Relaxed structures: P42/mnm TiO2(101) on Pbcn AlTaO4(001)

2 cells of TiO2(101) on 1 of AlTaO4(001), with [010] along [100]; the film is strained by +3.1% and −2.7% in the plane and +0.0% along its normal. The learned potential PET-MAD placed the film on the substrate, for up to three pairs of terminations. DFT then relaxed up to 6 Å on each side of the interface, with the rest of the substrate held and the rest of the film rigid, and the same atoms of each slab alone.

The interface (16 Al, 128 O, 16 Ta and 32 Ti atoms), relaxed in r2SCAN+rVV10:
192
Lattice="4.4625 0 0 0 11.259 0 0 0 51.2" pbc="T T F"
O 1.744 3.396 6.504
O 0.492 9.025 6.504
O 1.119 0.545 6.642
O 1.109 6.174 6.643
Ta 2.061 1.855 7.521
Al 2.145 4.87 7.453
Ta 0.169 7.485 7.521
Al 0.086 10.501 7.452
O 3.493 0.641 8.13
O 3.2 6.27 8.13
O 3.365 3.549 8.296
O 3.328 9.179 8.292
O 1.209 4.95 9.037
O 1.023 10.581 9.035
O 1.022 2.076 9.066
O 1.209 7.707 9.066
Al 4.437 0.712 9.817
Al 2.254 6.342 9.818
Ta 4.416 3.757 9.867
Ta 2.278 9.386 9.866
O 3.459 2.095 10.625
O 3.236 7.724 10.625
O 3.277 5.021 10.677
O 3.417 10.649 10.676
O 1.04 0.651 11.394
O 1.25 3.51 11.426
O 1.191 6.28 11.395
O 0.983 9.14 11.427
Ta 2.231 1.894 12.227
Al 2.231 4.899 12.227
Ta 0 7.524 12.227
Al 0 10.529 12.227
O 3.242 3.522 13.027
O 3.452 9.151 13.027
O 3.424 0.643 13.051
O 3.27 6.272 13.051
O 1.01 2.108 13.801
O 1.193 4.987 13.777
O 1.221 7.738 13.801
O 1.039 10.616 13.777
Al 0 0.73 14.601
Ta 0 3.735 14.601
Al 2.231 6.36 14.601
Ta 2.231 9.365 14.601
O 3.452 2.108 15.401
O 3.27 4.987 15.425
O 3.242 7.738 15.401
O 3.424 10.616 15.425
O 1.039 0.643 16.151
O 1.221 3.522 16.176
O 1.193 6.272 16.151
O 1.01 9.151 16.176
Ta 2.231 1.894 16.976
Al 2.231 4.899 16.976
Ta 0 7.524 16.976
Al 0 10.529 16.976
O 3.424 0.643 17.8
O 3.242 3.522 17.776
O 3.27 6.272 17.8
O 3.452 9.151 17.776
O 1.193 4.987 18.526
O 1.039 10.616 18.526
O 1.01 2.108 18.55
O 1.221 7.738 18.55
Al 0 0.73 19.35
Ta 0 3.735 19.35
Al 2.231 6.36 19.35
Ta 2.231 9.365 19.35
O 3.446 2.104 20.146
O 3.269 4.982 20.177
O 3.237 7.738 20.154
O 3.421 10.622 20.176
O 1.035 0.64 20.897
O 1.207 3.52 20.934
O 1.188 6.263 20.903
O 1.016 9.151 20.925
Ta 2.237 1.872 21.704
Al 2.225 4.917 21.731
Ta 4.461 7.501 21.746
Al 0.009 10.525 21.726
O 3.231 3.522 22.493
O 3.455 9.159 22.505
O 3.425 0.654 22.555
O 3.26 6.277 22.585
O 1.026 2.09 23.302
O 1.234 4.975 23.311
O 1.17 7.742 23.308
O 1.026 10.627 23.289
Ta 4.457 3.682 24.014
Al 0.004 0.728 24.144
Ta 2.261 9.368 24.052
Al 2.2 6.309 24.203
O 3.402 2.13 24.886
O 3.417 5 24.949
O 3.076 7.759 24.941
O 3.46 10.604 24.921
O 0.997 0.765 25.738
O 1.062 3.576 25.715
O 1.165 6.356 25.779
O 1.242 9.281 25.798
Ti 2.271 2.249 26.41
Ti 0.038 5.202 26.63
Ti 2.207 7.917 26.68
Ti 0.031 10.729 26.655
O 3.168 0.65 27.348
O 3.433 3.445 27.357
O 3.238 6.312 27.424
O 3.507 9.088 27.385
O 1.257 2.073 28.22
O 0.951 4.87 28.267
O 1.247 7.678 28.297
O 0.938 10.521 28.291
Ti 2.204 0.648 29.032
Ti 4.442 3.34 28.983
Ti 2.236 6.177 29.089
Ti 4.404 9.036 29.096
O 3.508 1.835 29.824
O 3.152 4.657 29.838
O 3.149 10.284 29.837
O 3.503 7.478 29.857
O 1.291 0.498 30.749
O 0.903 3.303 30.741
O 1.29 6.124 30.761
O 0.913 8.937 30.765
Ti 4.451 1.791 31.538
Ti 2.221 4.607 31.536
Ti 4.451 7.42 31.538
Ti 2.221 10.236 31.536
O 3.538 0.228 32.307
O 3.131 3.044 32.307
O 3.538 5.857 32.307
O 3.131 8.673 32.307
O 0.902 1.698 33.252
O 1.305 4.513 33.252
O 0.902 7.328 33.252
O 1.305 10.143 33.252
Ti 4.451 0.138 34.024
Ti 2.221 2.954 34.023
Ti 4.451 5.768 34.024
Ti 2.221 8.584 34.023
O 3.131 1.391 34.793
O 3.538 4.204 34.794
O 3.131 7.02 34.793
O 3.538 9.834 34.794
O 0.902 0.046 35.738
O 1.305 2.86 35.738
O 0.902 5.675 35.738
O 1.305 8.49 35.738
Ti 2.221 1.301 36.509
Ti 4.451 4.115 36.51
Ti 2.221 6.931 36.509
Ti 4.451 9.745 36.51
O 3.538 2.552 37.28
O 3.131 5.368 37.279
O 3.538 8.181 37.28
O 3.131 10.997 37.279
O 1.305 1.208 38.225
O 0.902 4.022 38.225
O 1.305 6.837 38.225
O 0.902 9.652 38.225
Ti 4.451 2.462 38.996
Ti 2.221 5.278 38.995
Ti 4.451 8.092 38.996
Ti 2.221 10.908 38.995
O 3.54 0.97 39.785
O 3.128 3.785 39.786
O 3.54 6.599 39.785
O 3.128 9.415 39.786
O 0.931 2.444 40.714
O 1.275 5.259 40.715
O 0.931 8.073 40.714
O 1.275 10.888 40.715
Ti 0.103 0.94 41.524
Ti 2.105 3.756 41.522
Ti 0.103 6.57 41.524
Ti 2.105 9.385 41.522
O 3.173 2.187 42.235
O 3.495 5.001 42.236
O 3.173 7.816 42.235
O 3.495 10.631 42.236
O 0.912 0.855 43.213
O 1.295 3.669 43.215
O 0.912 6.484 43.213
O 1.295 9.298 43.215
Ti 2.461 2.054 43.892
Ti 4.207 4.867 43.893
Ti 2.461 7.683 43.892
Ti 4.207 10.496 43.893
O 3.2 0.589 44.703
O 3.47 3.402 44.703
O 3.2 6.218 44.703
O 3.47 9.032 44.703

The strained slab of P42/mnm TiO2(101) alone (64 O and 32 Ti atoms), relaxed in r2SCAN+rVV10:
96
Lattice="4.4625 0 0 0 11.259 0 0 0 32" pbc="T T F"
O 0.991 0.87 6.57
O 1.215 3.685 6.569
O 0.991 6.5 6.571
O 1.215 9.315 6.569
Ti 1.988 2.255 7.368
Ti 0.218 5.069 7.369
Ti 1.988 7.885 7.368
Ti 0.218 10.699 7.369
O 3.152 0.589 8.065
O 3.516 3.404 8.065
O 3.153 6.219 8.065
O 3.516 9.033 8.065
O 1.267 2.093 9.029
O 0.939 4.908 9.029
O 1.267 7.723 9.029
O 0.939 10.537 9.029
Ti 2.321 0.524 9.747
Ti 4.348 3.338 9.748
Ti 2.321 6.154 9.747
Ti 4.348 8.967 9.748
O 3.508 1.833 10.557
O 3.16 4.648 10.557
O 3.508 7.463 10.557
O 3.16 10.278 10.557
O 1.305 0.493 11.478
O 0.901 3.307 11.478
O 1.305 6.122 11.478
O 0.901 8.937 11.478
Ti 4.451 1.804 12.27
Ti 2.221 4.62 12.269
Ti 4.451 7.433 12.27
Ti 2.221 10.249 12.269
O 3.537 0.24 13.04
O 3.131 3.057 13.04
O 3.537 5.87 13.04
O 3.131 8.686 13.04
O 0.901 1.711 13.985
O 1.305 4.526 13.985
O 0.901 7.341 13.985
O 1.305 10.155 13.985
Ti 4.451 0.151 14.757
Ti 2.221 2.967 14.755
Ti 4.451 5.781 14.757
Ti 2.221 8.597 14.755
O 3.131 1.404 15.526
O 3.537 4.217 15.526
O 3.131 7.033 15.526
O 3.537 9.847 15.526
O 0.901 0.059 16.471
O 1.305 2.873 16.471
O 0.901 5.688 16.471
O 1.305 8.503 16.471
Ti 2.221 1.314 17.242
Ti 4.451 4.128 17.243
Ti 2.221 6.944 17.242
Ti 4.451 9.757 17.243
O 3.537 2.564 18.013
O 3.131 5.38 18.012
O 3.537 8.194 18.013
O 3.131 11.01 18.012
O 1.305 1.221 18.957
O 0.901 4.035 18.957
O 1.305 6.85 18.957
O 0.901 9.665 18.957
Ti 4.451 2.475 19.729
Ti 2.221 5.291 19.728
Ti 4.451 8.105 19.729
Ti 2.221 10.921 19.728
O 3.539 0.983 20.517
O 3.128 3.798 20.518
O 3.539 6.612 20.517
O 3.128 9.428 20.518
O 0.931 2.457 21.447
O 1.275 5.272 21.447
O 0.931 8.086 21.447
O 1.275 10.901 21.447
Ti 0.103 0.953 22.257
Ti 2.105 3.768 22.255
Ti 0.103 6.582 22.257
Ti 2.105 9.398 22.255
O 3.173 2.2 22.968
O 3.495 5.014 22.968
O 3.173 7.829 22.968
O 3.495 10.643 22.968
O 0.912 0.868 23.945
O 1.295 3.682 23.947
O 0.912 6.497 23.945
O 1.295 9.311 23.947
Ti 2.46 2.067 24.624
Ti 4.207 4.88 24.626
Ti 2.46 7.696 24.624
Ti 4.207 10.509 24.626
O 3.2 0.602 25.436
O 3.47 3.415 25.436
O 3.2 6.231 25.436
O 3.47 9.045 25.436
